Relaxed structures: I4/mmm In(110) on Pbcn V2C(111)

4 cells of In(110) on 1 of V2C(111), with [1-11] along [10-1]; the film is strained by +2.9% and −1.6% in the plane and −1.1% along its normal. The learned potential PET-MAD placed the film on the substrate, for up to three pairs of terminations. DFT then relaxed up to 6 Å on each side of the interface, with the rest of the substrate held and the rest of the film rigid, and the same atoms of each slab alone.

The interface (16 C, 20 In and 32 V atoms), relaxed in r2SCAN+rVV10:
68
Lattice="6.727 0 0 -3.0152 6.6414 0 0 0 34.56" pbc="T T F"
C 1.941 1.085 6.568
V 1.829 3.08 6.593
C 0.563 4.624 6.676
V 3.922 1.143 6.766
V 0.032 0.991 7.138
V -0.938 5.836 7.2
C 5.31 2.377 7.312
C 3.823 5.631 7.296
V 1.869 5.654 7.677
V 3.915 3.707 7.881
V -0.076 3.513 8.258
V 2.076 1.688 8.655
V 4.874 1.431 9.123
V -2.755 6.182 9.33
C 3.474 2.794 9.601
C 1.988 6.114 9.607
V -0.004 5.944 9.732
V 2.081 4.173 10.076
C 1.63 0.672 10.304
C 0.113 4.005 10.261
V 4.871 3.928 10.521
V 0.206 2.033 10.738
V 3.039 1.756 11.24
V 5.071 0.033 11.513
V -1.814 6.395 12.019
V 0.259 4.479 12.22
C -1.732 4.407 12.449
C -0.23 1.098 12.454
V 3.007 4.249 12.625
V 5.116 2.482 13.012
C 3.129 2.324 13.188
C 1.631 5.641 13.163
V 1.14 2.277 13.424
V 3.229 0.347 13.638
V 6.068 0.047 14.095
V -1.649 5.008 14.364
V 1.177 4.696 14.866
V 3.292 2.836 15.134
C 1.271 2.735 15.376
C -0.263 6.038 15.357
V -0.72 2.545 15.565
V 1.327 0.776 15.768
C 6.136 0.647 16.12
C 4.653 3.974 16.054
V 4.21 0.443 16.227
V 3.315 5.355 16.582
V -0.725 5.005 16.993
V 1.454 3.621 17.131
In 4.163 2.609 17.927
In 1.6 0.959 18.482
In 1.341 6.048 18.788
In -0.122 3.421 19.529
In 3.974 5.057 19.51
In 5.763 1.003 20.944
In 2.511 2.95 21.146
In -0.522 6.247 21.231
In 0.761 1.145 23.454
In 4.124 1.145 23.454
In 0.935 4.466 23.454
In 4.299 4.466 23.454
In -0.834 2.798 25.754
In 2.53 2.798 25.754
In -0.66 6.119 25.754
In 2.704 6.119 25.754
In 0.762 1.142 28.082
In 4.125 1.142 28.082
In 0.936 4.462 28.082
In 4.3 4.462 28.082

The slab of Pbcn V2C(111) alone (16 C and 32 V atoms), relaxed in r2SCAN+rVV10:
48
Lattice="6.727 0 0 -3.0152 6.6414 0 0 0 24" pbc="T T F"
C 1.941 1.085 6.757
V 1.829 3.08 6.783
C 0.563 4.624 6.865
V 3.922 1.143 6.955
V 0.032 0.991 7.327
V -0.938 5.836 7.39
C 5.31 2.377 7.501
C 3.823 5.631 7.486
V 1.869 5.654 7.867
V 3.915 3.707 8.07
V -0.076 3.513 8.448
V 2.076 1.688 8.844
V 4.874 1.431 9.313
V -2.755 6.182 9.519
C 3.474 2.794 9.791
C 1.988 6.114 9.796
V -0.004 5.944 9.921
V 2.081 4.173 10.265
C 1.63 0.672 10.493
C 0.113 4.005 10.45
V 4.871 3.928 10.71
V 0.206 2.033 10.928
V 3.039 1.756 11.429
V 5.071 0.033 11.702
V -1.82 6.389 12.208
V 0.26 4.469 12.403
C -0.226 1.094 12.647
C -1.726 4.403 12.643
V 3.019 4.238 12.836
V 5.115 2.475 13.197
C 1.646 5.634 13.328
C 3.132 2.313 13.389
V 1.147 2.258 13.632
V 3.229 0.33 13.805
V 6.066 0.052 14.298
V -1.62 4.913 14.573
V 1.2 4.679 15.028
V 3.309 2.776 15.365
C -0.239 6.023 15.489
C 1.302 2.69 15.591
V -0.687 2.543 15.782
V 1.349 0.722 15.944
V 4.216 0.439 16.338
C 6.16 0.652 16.41
C 4.656 3.859 16.427
V 3.282 5.306 16.53
V -0.647 5.008 17.069
V 1.496 3.749 17.229

The strained slab of I4/mmm In(110) alone (20 In atoms), relaxed in r2SCAN+rVV10:
20
Lattice="6.727 0 0 -3.0152 6.6414 0 0 0 22.4" pbc="T T F"
In 0.744 1.168 6.529
In 4.107 1.168 6.529
In 0.918 4.489 6.529
In 4.282 4.489 6.529
In -0.851 2.829 8.852
In 2.512 2.829 8.852
In -0.677 6.149 8.852
In 2.687 6.149 8.852
In 0.745 1.169 11.2
In 4.108 1.169 11.2
In 0.919 4.49 11.2
In 4.283 4.49 11.2
In -0.85 2.822 13.5
In 2.514 2.822 13.5
In -0.675 6.143 13.5
In 2.688 6.143 13.5
In 0.746 1.166 15.828
In 4.109 1.166 15.828
In 0.92 4.486 15.828
In 4.284 4.486 15.828

The interface (16 C, 20 In and 32 V atoms), relaxed in r2SCAN+rVV10:
68
Lattice="6.727 0 0 -3.0152 6.6414 0 0 0 35.84" pbc="T T F"
V 2.178 1.666 7.027
V 4.887 1.341 7.575
C 3.533 2.842 7.664
C 1.996 6.005 7.68
V 3.939 6.111 7.791
V 0.054 5.942 8.143
V 2.069 4.121 8.319
C 0.088 3.962 8.39
C 1.642 0.673 8.545
V 4.858 3.933 8.741
V 0.194 2.038 8.961
V 3.034 1.8 9.481
V 5.092 0.009 9.743
V -1.84 6.393 10.229
V 0.247 4.51 10.425
C -0.234 1.108 10.695
C -1.727 4.423 10.686
V 3.015 4.252 10.835
V 5.119 2.493 11.22
C 3.143 2.321 11.409
C 1.632 5.63 11.398
V 1.162 2.244 11.625
V 3.234 0.34 11.864
V 6.065 0.066 12.335
V -1.648 4.976 12.636
V 1.196 4.701 13.116
V 3.274 2.792 13.348
C 1.285 2.723 13.568
C -0.237 6.045 13.569
V -0.701 2.565 13.731
V 1.412 0.804 14.129
C 6.162 0.644 14.297
C 4.647 3.956 14.296
V 4.176 0.562 14.468
V 3.225 5.308 14.758
V -0.645 5.01 15.216
V 1.364 3.337 15.497
V 4.217 3.007 16.006
V -0.454 1.165 16.256
C 4.279 1.028 16.419
C 2.772 4.374 16.48
V 2.307 0.911 16.656
V 1.352 5.771 16.929
C 0.897 2.346 17.21
C -0.583 5.655 17.224
V 4.206 5.518 17.271
V -0.542 3.706 17.596
V 2.301 3.361 18.083
In 4.385 1.536 18.712
In 0.564 1.05 19.142
In 1.007 5.277 19.677
In 4.445 4.548 19.863
In 2.299 2.702 21.006
In -0.538 3.272 21.893
In 3.542 6.564 22.048
In 3.273 0.088 22.106
In 1.531 1.66 24.271
In 4.894 1.66 24.271
In -1.659 4.981 24.271
In 1.705 4.981 24.271
In -0.064 3.313 26.572
In 3.3 3.313 26.572
In 0.11 6.633 26.572
In 3.474 6.633 26.572
In 1.532 1.656 28.899
In 4.895 1.656 28.899
In -1.658 4.977 28.899
In 1.706 4.977 28.899

The slab of Pbcn V2C(111) alone (16 C and 32 V atoms), relaxed in r2SCAN+rVV10:
48
Lattice="6.727 0 0 -3.0152 6.6414 0 0 0 24" pbc="T T F"
V 2.178 1.666 6.548
V 4.887 1.341 7.096
C 3.533 2.842 7.184
C 1.996 6.005 7.201
V 3.939 6.111 7.312
V 0.054 5.942 7.664
V 2.069 4.121 7.84
C 0.088 3.962 7.91
C 1.642 0.673 8.065
V 4.858 3.933 8.261
V 0.194 2.038 8.482
V 3.034 1.8 9.001
V 5.092 0.009 9.263
V -1.84 6.393 9.75
V 0.247 4.51 9.946
C -0.234 1.108 10.215
C -1.727 4.423 10.207
V 3.015 4.252 10.355
V 5.119 2.493 10.74
C 3.143 2.321 10.93
C 1.632 5.63 10.918
V 1.162 2.244 11.145
V 3.234 0.34 11.385
V 6.065 0.066 11.856
V -1.639 4.978 12.153
V 1.19 4.7 12.641
V 3.277 2.787 12.874
C 1.286 2.717 13.086
C -0.225 6.048 13.091
V -0.696 2.547 13.265
V 1.416 0.793 13.642
C 6.164 0.626 13.813
C 4.665 3.944 13.792
V 4.181 0.538 14.035
V 3.237 5.292 14.264
V -0.651 5.014 14.745
V 1.406 3.268 15.02
V 4.253 2.979 15.518
V -0.412 1.121 15.766
C 2.809 4.369 15.956
V 2.371 0.895 16.128
C 4.36 1.067 16.111
V 1.392 5.765 16.417
V -2.489 5.532 16.669
C 0.955 2.177 16.839
C -0.536 5.662 16.814
V -0.389 3.688 16.917
V 2.334 3.335 17.456

The interface (16 C, 20 In and 32 V atoms), relaxed in r2SCAN+rVV10:
68
Lattice="6.727 0 0 -3.0152 6.6414 0 0 0 35.84" pbc="T T F"
V 0.044 2.977 7.037
V 2.058 1.729 7.218
V 4.883 1.429 7.772
C 3.499 2.859 7.886
C 1.989 6.09 7.888
V -2.798 6.256 7.953
V 0.071 6.02 8.412
V 2.095 4.184 8.471
C 0.1 4.038 8.675
C 1.656 0.701 8.8
V 4.832 3.973 8.932
V 0.235 2.055 9.262
V 3.016 1.852 9.701
V 5.113 0.013 9.98
V -1.844 6.398 10.475
V 0.246 4.512 10.641
C -1.728 4.428 10.907
C -0.235 1.107 10.962
V 3.016 4.258 11.081
V 5.115 2.503 11.454
C 3.143 2.324 11.645
C 1.631 5.632 11.632
V 1.169 2.241 11.885
V 3.233 0.341 12.094
V 6.064 0.053 12.59
V -1.644 4.982 12.855
V 1.203 4.694 13.348
V 3.281 2.793 13.588
C 1.292 2.725 13.83
C -0.222 6.042 13.796
V -0.695 2.561 13.989
V 1.42 0.795 14.352
C 6.154 0.639 14.522
C 4.649 3.954 14.521
V 4.164 0.547 14.747
V 3.232 5.313 14.961
V -0.661 5.017 15.437
V 1.414 3.283 15.783
V 4.196 3.014 16.232
V -0.473 1.083 16.457
C 2.784 4.357 16.721
C 4.272 1.079 16.75
V 2.302 0.882 16.876
V 1.392 5.755 17.179
C 0.857 2.19 17.417
C -0.588 5.63 17.452
V -0.444 3.642 17.645
V 4.192 5.42 17.569
In 1.996 3.487 19
In 5.834 0.636 19.277
In 2.48 0.058 19.64
In 4.746 3.474 19.89
In 0.443 1.801 21.813
In 0.654 4.923 21.784
In 3.749 1.691 22.085
In 3.887 5.232 22.061
In 2.044 0.124 24.294
In 5.408 0.124 24.294
In -1.145 3.445 24.294
In 2.219 3.445 24.294
In 0.45 1.777 26.595
In 3.813 1.777 26.595
In 0.624 5.097 26.595
In 3.987 5.097 26.595
In 2.045 0.12 28.923
In 5.409 0.12 28.923
In -1.144 3.441 28.923
In 2.219 3.441 28.923

The slab of Pbcn V2C(111) alone (16 C and 32 V atoms), relaxed in r2SCAN+rVV10:
48
Lattice="6.727 0 0 -3.0152 6.6414 0 0 0 24" pbc="T T F"
V 0.044 2.977 6.753
V 2.058 1.729 6.935
V 4.883 1.429 7.489
C 3.499 2.859 7.603
C 1.989 6.09 7.605
V -2.798 6.256 7.67
V 0.071 6.02 8.129
V 2.095 4.184 8.188
C 0.1 4.038 8.392
C 1.656 0.701 8.517
V 4.832 3.973 8.649
V 0.235 2.055 8.979
V 3.016 1.852 9.418
V 5.113 0.013 9.697
V -1.844 6.398 10.191
V 0.246 4.512 10.358
C -1.728 4.428 10.623
C -0.235 1.107 10.679
V 3.016 4.258 10.798
V 5.115 2.503 11.171
C 1.631 5.632 11.349
C 3.143 2.324 11.362
V 1.169 2.241 11.602
V 3.233 0.341 11.811
V 6.062 0.053 12.299
V -1.637 4.983 12.57
V 1.197 4.698 13.078
V 3.281 2.79 13.304
C -0.221 6.044 13.513
C 1.302 2.729 13.577
V -0.674 2.55 13.715
V 1.429 0.79 14.082
C 6.153 0.633 14.218
C 4.668 3.943 14.209
V 4.147 0.552 14.479
V 3.238 5.312 14.652
V -0.663 5.014 15.186
V 1.5 3.229 15.589
V 4.217 3.014 15.928
V -0.452 1.069 16.16
C 4.334 1.105 16.534
C 2.842 4.359 16.487
V 2.362 0.897 16.608
V 1.414 5.757 16.729
V -2.475 5.553 17.017
C 0.843 2.111 17.117
V -0.368 3.663 17.226
C -0.501 5.664 17.262
